Relaxed structures: bilayer Sr(OH)2(H2O)

The layers stand free in vacuum.

One layer alone (8 H, 6 O and 2 Sr atoms), relaxed in r2SCAN+rVV10:
16
Lattice="3.5998 0 0 0 6.6417 0 0 0 27" pbc="T T F"
H 1.8 5.622 13.246
O 1.8 5.867 14.175
H 0.768 0.549 14.385
H 2.832 0.549 14.385
O 0 1.084 14.729
H 1.8 2.822 15.181
Sr 0 5.111 15.851
O 1.8 3.238 16.052
O 1.8 6.559 17.058
Sr 0 1.79 17.259
H 1.8 6.142 17.929
O 0 4.406 18.381
H 0.768 3.871 18.724
H 2.832 3.871 18.724
O 1.8 2.547 18.935
H 1.8 2.302 19.864
